Relaxed structures: Pm-3m HoHg(110) on P4/mbm RbAlF4(100)

5 cells of HoHg(110) on 3 of RbAlF4(100), with [1-10] along [010]; the film is strained by +2.2% and −2.0% in the plane and −0.4% along its normal. The learned potential PET-MAD placed the film on the substrate, for up to three pairs of terminations. DFT then relaxed up to 6 Å on each side of the interface, with the rest of the substrate held and the rest of the film rigid, and the same atoms of each slab alone.

The interface (24 Al, 96 F, 25 Hg, 25 Ho and 24 Rb atoms), relaxed in r2SCAN+rVV10:
194
Lattice="5.0745 0 0 0 18.699 0 0 0 46.08" pbc="T T F"
F 3.98 0.006 6.606
F 3.98 6.239 6.606
F 3.98 12.472 6.606
Rb 4.861 3.125 7.163
Rb 4.861 9.358 7.163
Rb 4.861 15.591 7.163
F 2.243 1.668 7.331
F 2.244 4.573 7.326
F 2.243 7.901 7.331
F 2.244 10.806 7.326
F 2.243 14.134 7.331
F 2.244 17.039 7.326
Al 2.605 0.004 7.651
Al 2.605 6.237 7.651
Al 2.605 12.47 7.651
F 1.03 0.002 8.639
F 1.03 6.235 8.639
F 1.03 12.468 8.639
F 3.512 0.002 9.165
F 3.512 6.235 9.165
F 3.512 12.468 9.165
Rb 2.479 3.118 10.042
Rb 2.479 9.351 10.042
Rb 2.479 15.584 10.042
Al 0.009 0.001 10.149
F 5.041 1.76 10.116
F 5.041 4.475 10.109
Al 0.009 6.234 10.149
F 5.041 7.993 10.116
F 5.041 10.708 10.109
Al 0.009 12.467 10.149
F 5.041 14.226 10.116
F 5.041 16.941 10.109
F 1.518 0 11.168
F 1.518 6.233 11.168
F 1.518 12.466 11.168
F 4.064 -0.001 11.672
F 4.064 6.231 11.672
F 4.064 12.464 11.672
Al 2.537 0 12.691
F 2.537 1.762 12.691
Rb 0 3.116 12.691
F 2.537 4.471 12.691
Al 2.537 6.233 12.691
F 2.537 7.995 12.691
Rb 0 9.35 12.691
F 2.537 10.704 12.691
Al 2.537 12.466 12.691
F 2.537 14.229 12.691
Rb 0 15.582 12.691
F 2.537 16.936 12.691
F 1.022 0 13.713
F 1.022 6.233 13.713
F 1.022 12.466 13.713
F 3.559 0 14.206
F 3.559 6.233 14.206
F 3.559 12.466 14.206
Al 0 0 15.228
F 0 1.762 15.228
Rb 2.537 3.116 15.228
F 0 4.471 15.228
Al 0 6.233 15.228
F 0 7.995 15.228
Rb 2.537 9.35 15.228
F 0 10.704 15.228
Al 0 12.466 15.228
F 0 14.229 15.228
Rb 2.537 15.582 15.228
F 0 16.936 15.228
F 1.515 0 16.25
F 1.515 6.233 16.25
F 1.515 12.466 16.25
F 4.053 0 16.743
F 4.053 6.233 16.743
F 4.053 12.466 16.743
Al 2.537 0 17.765
F 2.537 1.762 17.765
Rb 0 3.116 17.765
F 2.537 4.471 17.765
Al 2.537 6.233 17.765
F 2.537 7.995 17.765
Rb 0 9.35 17.765
F 2.537 10.704 17.765
Al 2.537 12.466 17.765
F 2.537 14.229 17.765
Rb 0 15.582 17.765
F 2.537 16.936 17.765
F 1.022 0 18.787
F 1.022 6.233 18.787
F 1.022 12.466 18.787
F 3.559 0 19.28
F 3.559 6.233 19.28
F 3.559 12.466 19.28
Al 0 0 20.302
F 0 1.762 20.302
Rb 2.537 3.116 20.302
F 0 4.471 20.302
Al 0 6.233 20.302
F 0 7.995 20.302
Rb 2.537 9.35 20.302
F 0 10.704 20.302
Al 0 12.466 20.302
F 0 14.229 20.302
Rb 2.537 15.582 20.302
F 0 16.936 20.302
F 1.554 0.005 21.266
F 1.548 12.447 21.267
F 1.466 6.261 21.432
F 4.086 12.472 21.844
F 4.09 18.693 21.847
F 4.036 6.21 21.854
Al 2.534 0.008 22.794
F 2.56 1.761 22.801
Rb 5.046 3.201 22.789
F 2.473 4.408 22.781
Rb 5.062 9.34 22.797
F 2.551 10.739 22.843
Al 2.53 12.498 22.792
F 2.514 14.25 22.754
F 2.53 16.958 22.834
Al 2.565 6.144 22.947
Rb 5.074 15.595 22.888
F 2.551 7.874 23.068
F 0.969 0.055 23.731
F 0.969 12.49 23.745
F 1.144 6.068 24.156
F 3.401 0.004 24.432
F 3.401 12.617 24.411
F 3.684 5.755 24.462
F 4.565 7.968 25.029
F 4.898 1.837 25.098
F 4.801 10.754 25.109
Al 5.034 0.092 25.174
Al 5.023 12.469 25.186
F 5.039 17.066 25.309
F 5.067 14.189 25.354
Rb 2.505 3.071 25.488
Al 5.062 6.396 25.497
Rb 2.364 9.538 25.519
Rb 2.608 15.623 25.638
F 0.255 4.819 26.27
F 1.02 0.288 26.546
F 1.029 12.219 26.547
F 1.049 7.178 26.69
Ho 0.602 4.365 28.62
Ho 0.731 0.605 28.724
Ho 0.751 11.841 28.721
Ho 0.7 8.054 28.761
Hg 3.218 2.489 28.929
Hg 3.263 6.205 28.955
Hg 3.27 9.938 28.967
Hg 3.278 13.724 28.986
Hg 3.267 17.416 28.988
Ho 0.691 15.571 29.057
Hg 0.693 2.525 31.267
Hg 0.685 6.182 31.271
Hg 0.704 9.953 31.321
Ho 3.238 0.634 31.448
Ho 3.227 4.35 31.432
Ho 3.251 11.813 31.443
Hg 0.705 13.606 31.392
Hg 0.696 17.528 31.395
Ho 3.24 8.077 31.453
Ho 3.243 15.568 31.506
Ho 0.715 0.609 33.983
Hg 3.252 2.479 33.983
Ho 0.715 4.349 33.983
Hg 3.252 6.219 33.983
Ho 0.715 8.089 33.983
Hg 3.252 9.959 33.983
Ho 0.715 11.829 33.983
Hg 3.252 13.699 33.983
Ho 0.715 15.569 33.983
Hg 3.252 17.439 33.983
Ho 3.25 0.606 36.583
Ho 3.25 4.346 36.583
Ho 3.25 8.086 36.583
Ho 3.25 11.826 36.583
Ho 3.25 15.565 36.583
Hg 0.718 2.488 36.671
Hg 0.718 6.228 36.671
Hg 0.718 9.968 36.671
Hg 0.718 13.708 36.671
Hg 0.718 17.447 36.671
Hg 3.244 2.492 39.212
Hg 3.244 6.232 39.212
Hg 3.244 9.972 39.212
Hg 3.244 13.712 39.212
Hg 3.244 17.452 39.212
Ho 0.708 0.619 39.27
Ho 0.708 4.358 39.27
Ho 0.708 8.098 39.27
Ho 0.708 11.838 39.27
Ho 0.708 15.578 39.27

The strained slab of Pm-3m HoHg(110) alone (25 Hg and 25 Ho atoms), relaxed in r2SCAN+rVV10:
50
Lattice="5.0745 0 0 0 18.699 0 0 0 24" pbc="T T F"
Ho 0.693 0.621 6.856
Ho 0.693 4.361 6.856
Ho 0.693 8.101 6.856
Ho 0.693 11.841 6.857
Ho 0.693 15.58 6.856
Hg 3.23 2.491 6.974
Hg 3.23 6.231 6.974
Hg 3.23 9.97 6.974
Hg 3.23 13.71 6.974
Hg 3.23 17.45 6.975
Hg 0.694 2.491 9.377
Hg 0.694 6.231 9.376
Hg 0.694 9.971 9.377
Hg 0.694 13.711 9.378
Hg 0.694 17.45 9.378
Ho 3.231 0.621 9.46
Ho 3.231 4.36 9.461
Ho 3.231 8.1 9.461
Ho 3.231 11.84 9.46
Ho 3.231 15.58 9.46
Ho 0.693 0.62 12.001
Hg 3.23 2.49 12.001
Ho 0.693 4.36 12.001
Hg 3.23 6.23 12.001
Ho 0.693 8.1 12.001
Hg 3.23 9.97 12.001
Ho 0.693 11.839 12.001
Hg 3.23 13.709 12.001
Ho 0.693 15.579 12.001
Hg 3.23 17.449 12.001
Ho 3.227 0.617 14.602
Ho 3.227 4.357 14.602
Ho 3.227 8.097 14.602
Ho 3.227 11.836 14.602
Ho 3.227 15.576 14.602
Hg 0.696 2.499 14.689
Hg 0.696 6.239 14.689
Hg 0.696 9.978 14.689
Hg 0.696 13.718 14.689
Hg 0.696 17.458 14.689
Hg 3.221 2.503 17.23
Hg 3.221 6.243 17.23
Hg 3.221 9.983 17.23
Hg 3.221 13.722 17.23
Hg 3.221 17.462 17.23
Ho 0.686 0.629 17.288
Ho 0.686 4.369 17.288
Ho 0.686 8.109 17.288
Ho 0.686 11.848 17.288
Ho 0.686 15.588 17.288

The interface (24 Al, 96 F, 25 Hg, 25 Ho and 24 Rb atoms), relaxed in r2SCAN+rVV10:
194
Lattice="5.0745 0 0 0 18.699 0 0 0 48" pbc="T T F"
F 1.444 0.009 7.267
F 1.444 6.242 7.267
F 1.444 12.475 7.267
Rb 0.32 3.124 8.155
Rb 0.32 9.357 8.155
Rb 0.32 15.59 8.155
F 2.994 1.639 8.436
F 2.988 4.606 8.441
F 2.994 7.872 8.436
F 2.988 10.839 8.441
F 2.994 14.105 8.436
F 2.988 17.072 8.441
Al 2.462 0.008 8.657
Al 2.462 6.241 8.657
Al 2.462 12.474 8.657
F 1.054 0.013 9.724
F 1.054 6.246 9.724
F 1.054 12.479 9.724
F 3.541 0.009 10.191
F 3.541 6.242 10.191
F 3.541 12.475 10.191
Rb 2.603 3.122 11.114
Rb 2.603 9.355 11.114
Rb 2.603 15.588 11.114
Al 5.06 0.004 11.228
F 0.017 1.761 11.187
F 0.018 4.479 11.171
Al 5.06 6.237 11.228
F 0.017 7.994 11.187
F 0.018 10.712 11.171
Al 5.06 12.47 11.228
F 0.017 14.227 11.187
F 0.018 16.945 11.171
F 1.51 0 12.247
F 1.51 6.233 12.247
F 1.51 12.466 12.247
F 4.054 6.23 12.738
F 4.054 12.463 12.738
F 4.054 18.696 12.738
Al 2.537 0 13.765
F 2.537 1.762 13.765
Rb 0 3.116 13.765
F 2.537 4.471 13.765
Al 2.537 6.233 13.765
F 2.537 7.995 13.765
Rb 0 9.35 13.765
F 2.537 10.704 13.765
Al 2.537 12.466 13.765
F 2.537 14.229 13.765
Rb 0 15.582 13.765
F 2.537 16.936 13.765
F 1.022 0 14.787
F 1.022 6.233 14.787
F 1.022 12.466 14.787
F 3.559 0 15.28
F 3.559 6.233 15.28
F 3.559 12.466 15.28
Al 0 0 16.302
F 0 1.762 16.302
Rb 2.537 3.116 16.302
F 0 4.471 16.302
Al 0 6.233 16.302
F 0 7.995 16.302
Rb 2.537 9.35 16.302
F 0 10.704 16.302
Al 0 12.466 16.302
F 0 14.229 16.302
Rb 2.537 15.582 16.302
F 0 16.936 16.302
F 1.515 0 17.324
F 1.515 6.233 17.324
F 1.515 12.466 17.324
F 4.053 0 17.817
F 4.053 6.233 17.817
F 4.053 12.466 17.817
Al 2.537 0 18.839
F 2.537 1.762 18.839
Rb 0 3.116 18.839
F 2.537 4.471 18.839
Al 2.537 6.233 18.839
F 2.537 7.995 18.839
Rb 0 9.35 18.839
F 2.537 10.704 18.839
Al 2.537 12.466 18.839
F 2.537 14.229 18.839
Rb 0 15.582 18.839
F 2.537 16.936 18.839
F 1.022 0 19.861
F 1.022 6.233 19.861
F 1.022 12.466 19.861
F 3.559 0 20.355
F 3.559 6.233 20.355
F 3.559 12.466 20.355
Al 0 0 21.377
F 0 1.762 21.377
Rb 2.537 3.116 21.377
F 0 4.471 21.377
Al 0 6.233 21.377
F 0 7.995 21.377
Rb 2.537 9.35 21.377
F 0 10.704 21.377
Al 0 12.466 21.377
F 0 14.229 21.377
Rb 2.537 15.582 21.377
F 0 16.936 21.377
F 1.554 12.485 22.331
F 1.552 18.69 22.338
F 1.451 6.188 22.532
F 4.085 0.013 22.91
F 4.024 6.27 22.915
F 4.086 12.421 22.906
F 2.645 14.253 23.846
Al 2.527 0.02 23.861
F 2.545 1.773 23.857
Rb 0.063 3.173 23.877
F 2.665 4.432 23.941
Rb 5.066 9.405 23.89
F 2.485 10.75 23.913
Al 2.527 12.507 23.854
F 2.582 16.973 23.934
Al 2.547 6.171 24.023
Rb 0.063 15.622 24.017
F 2.467 7.9 24.098
F 0.973 0.013 24.817
F 0.978 12.671 24.803
F 1.148 5.82 25.28
F 3.467 12.47 25.449
F 3.445 0.087 25.467
F 3.664 6.175 25.551
F 0.512 8.022 26.111
F 0.229 1.843 26.225
F 0.365 10.834 26.243
Al 4.999 0.129 26.285
Al 5.016 12.501 26.289
F 0.144 14.194 26.511
F 0.169 17.134 26.483
Al 5.074 6.461 26.591
Rb 2.588 3.226 26.733
Rb 2.759 9.521 26.755
Rb 2.572 15.672 26.935
F 5.066 4.913 27.423
F 4.395 0.32 27.903
F 4.343 12.266 27.885
F 4.302 7.244 27.984
Ho 4.751 4.441 29.927
Ho 4.676 0.704 30.037
Ho 4.647 11.911 30.028
Ho 4.667 8.135 30.052
Hg 2.165 2.59 30.215
Hg 2.106 10.014 30.248
Hg 2.113 6.276 30.286
Hg 2.113 13.824 30.309
Hg 2.126 17.488 30.316
Ho 4.688 15.654 30.379
Hg 4.686 2.622 32.583
Hg 4.686 6.272 32.582
Hg 4.677 10.031 32.626
Ho 2.146 0.726 32.744
Ho 2.148 4.436 32.748
Ho 2.134 11.894 32.738
Hg 4.677 13.69 32.707
Hg 4.685 17.62 32.706
Ho 2.138 8.164 32.756
Ho 2.14 15.655 32.83
Ho 4.671 0.695 35.291
Hg 2.134 2.565 35.291
Ho 4.671 4.434 35.291
Hg 2.134 6.304 35.291
Ho 4.671 8.174 35.291
Hg 2.134 10.044 35.291
Ho 4.671 11.914 35.291
Hg 2.134 13.784 35.291
Ho 4.671 15.654 35.291
Hg 2.134 17.524 35.291
Ho 2.131 0.692 37.892
Ho 2.131 4.431 37.892
Ho 2.131 8.171 37.892
Ho 2.131 11.911 37.892
Ho 2.131 15.651 37.892
Hg 4.674 2.574 37.98
Hg 4.674 6.313 37.98
Hg 4.674 10.053 37.98
Hg 4.674 13.793 37.98
Hg 4.674 17.533 37.98
Hg 2.125 2.578 40.52
Hg 2.125 6.317 40.52
Hg 2.125 10.057 40.52
Hg 2.125 13.797 40.52
Hg 2.125 17.537 40.52
Ho 4.664 0.704 40.578
Ho 4.664 4.444 40.578
Ho 4.664 8.183 40.578
Ho 4.664 11.923 40.578
Ho 4.664 15.663 40.578
